Relaxed structures: P4/mmm K2PdCl4(001) on R-3c Al2O3(01-12)

1 cell of K2PdCl4(001) on 2 of Al2O3(01-12), with [010] along [20-2-1]; the film is strained by +3.3% and −4.1% in the plane and +0.7% along its normal. The learned potential PET-MAD placed the film on the substrate, for up to three pairs of terminations. DFT then relaxed up to 6 Å on each side of the interface, with the rest of the substrate held and the rest of the film rigid, and the same atoms of each slab alone.

The interface (40 Al, 20 Cl, 10 K, 60 O and 5 Pd atoms), relaxed in r2SCAN+rVV10:
135
Lattice="4.7491 5.1145 0 -4.7491 5.1145 0 0 0 50.4" pbc="T T F"
O -0.766 3.574 6.648
O -1.608 6.132 6.647
O 3.141 6.132 6.647
O -0.766 8.689 6.648
Al -2.239 2.68 7.056
Al -0.135 5.237 7.056
Al 4.614 5.237 7.056
Al -2.239 7.795 7.056
O 0.93 1.597 7.561
O -3.304 4.154 7.562
O 1.445 4.154 7.562
O 0.93 6.712 7.561
Al 0.019 3.032 8.337
Al -2.392 5.589 8.336
Al 2.357 5.589 8.336
Al 0.019 8.146 8.337
O -1.639 2.291 8.786
O -0.735 4.849 8.787
O 4.014 4.849 8.787
O -1.639 7.406 8.786
O 0.736 3.118 10.063
O -3.111 5.676 10.062
O 1.638 5.676 10.062
O 0.736 8.232 10.063
Al -0.001 4.905 10.45
Al -2.373 7.463 10.448
Al 2.376 7.462 10.448
Al -0.001 10.02 10.45
O -0.92 1.233 11.156
O -1.454 3.791 11.156
O 3.295 3.791 11.156
O -0.92 6.348 11.156
Al 0 2.676 11.864
Al -2.375 5.233 11.864
Al 2.375 5.233 11.864
Al 0 7.79 11.864
O 1.647 1.909 12.22
O -4.022 4.466 12.22
O 0.727 4.466 12.22
O 1.647 7.023 12.22
O -0.727 2.763 13.565
O -1.647 5.32 13.565
O 3.102 5.32 13.565
O -0.727 7.878 13.565
Al 0 4.553 13.92
Al -2.374 7.11 13.92
Al 2.374 7.11 13.92
Al 0 9.668 13.92
O 1.454 3.438 14.628
O -3.829 5.995 14.628
O 0.92 5.995 14.628
O 1.454 8.553 14.628
Al 0 2.323 15.336
Al -2.374 4.881 15.336
Al 2.374 4.881 15.336
Al 0 7.438 15.336
O -0.727 4.114 15.691
O -1.647 6.671 15.691
O 3.102 6.671 15.691
O -0.727 9.228 15.691
O 0.727 2.411 17.037
O -3.102 4.968 17.037
O 1.647 4.968 17.037
O 0.727 7.525 17.037
Al 0 4.201 17.392
Al -2.374 6.758 17.392
Al 2.374 6.758 17.392
Al 0 9.315 17.392
O -1.454 3.086 18.082
O -0.921 5.641 18.093
O 3.829 5.642 18.081
O -1.454 8.197 18.086
Al 0.003 1.967 18.791
Al -2.377 4.521 18.805
Al 2.375 4.523 18.792
Al -0.004 7.085 18.806
O 0.732 3.757 19.191
O -3.108 6.313 19.194
O 1.64 6.318 19.183
O 0.734 8.868 19.193
O -0.748 2.03 20.446
O 3.121 4.576 20.444
O -1.668 4.566 20.481
O -0.709 7.14 20.486
Al -0.012 3.851 20.904
Al -2.358 6.372 20.908
Al 2.336 6.423 20.896
Al 0.018 8.935 20.922
O 1.454 2.704 21.688
O -3.835 5.273 21.71
O 0.928 5.272 21.653
O 1.433 7.842 21.718
Al -0.155 1.627 22.146
Al 2.491 4.231 22.133
Al -2.263 4.183 22.312
Al -0.084 6.753 22.291
O -0.732 3.304 22.593
O -1.599 5.864 22.559
O 3.117 5.88 22.567
O -0.82 8.425 22.63
K -2.527 7.173 24.456
Cl 0.289 6.419 24.869
Cl -2.526 4.227 24.978
Pd -0.211 4.221 25.49
Cl -0.453 1.967 25.946
Cl 1.94 4.22 26.365
K 1.76 7.011 27.64
K -3.006 6.731 28.012
Cl -0.633 1.905 29.91
Cl -2.92 4.249 29.914
Pd -0.61 4.225 29.909
Cl 1.7 4.195 29.911
Cl -0.587 6.545 29.91
K -2.984 6.781 31.93
K 1.764 6.778 31.93
Cl -0.633 1.905 33.947
Pd -0.61 4.225 33.946
Cl 1.7 4.195 33.949
Cl -0.587 6.545 33.948
Cl -2.92 4.249 33.951
K -2.984 6.781 35.967
K 1.764 6.778 35.967
Cl -0.633 1.905 37.985
Cl -2.92 4.249 37.989
Pd -0.61 4.225 37.984
Cl 1.7 4.195 37.986
Cl -0.587 6.545 37.985
K 1.762 6.781 39.975
K -2.985 6.782 40.059
Cl -2.931 4.174 42.025
Pd -0.612 4.223 42.003
Cl 1.708 4.267 42.028
Cl -0.56 1.908 42.054
Cl -0.668 6.537 42.069
K 1.767 6.783 43.764

The strained slab of P4/mmm K2PdCl4(001) alone (20 Cl, 10 K and 5 Pd atoms), relaxed in r2SCAN+rVV10:
35
Lattice="4.7491 5.1145 0 -4.7491 5.1145 0 0 0 33.6" pbc="T T F"
K -2.991 6.84 7.028
Cl -0.678 1.966 8.689
Cl 1.699 4.225 8.734
Cl -2.929 4.329 8.722
Pd -0.615 4.277 8.733
Cl -0.552 6.589 8.682
K 1.757 6.834 10.685
K -2.99 6.829 10.777
Cl -0.639 1.954 12.756
Cl 1.694 4.243 12.758
Cl -2.927 4.297 12.761
Pd -0.616 4.273 12.755
Cl -0.593 6.593 12.757
K -2.99 6.83 14.777
K 1.758 6.827 14.777
Cl -0.639 1.954 16.794
Cl 1.694 4.243 16.796
Cl -2.927 4.297 16.798
Pd -0.616 4.273 16.793
Cl -0.593 6.593 16.794
K -2.99 6.83 18.814
K 1.758 6.827 18.814
Cl -0.639 1.954 20.831
Cl 1.694 4.243 20.833
Cl -2.927 4.297 20.835
Pd -0.616 4.273 20.83
Cl -0.593 6.593 20.832
K 1.756 6.829 22.822
K -2.991 6.83 22.906
Pd -0.618 4.272 24.849
Cl -0.566 1.956 24.901
Cl -2.937 4.222 24.872
Cl 1.702 4.316 24.875
Cl -0.674 6.585 24.916
K 1.761 6.831 26.611
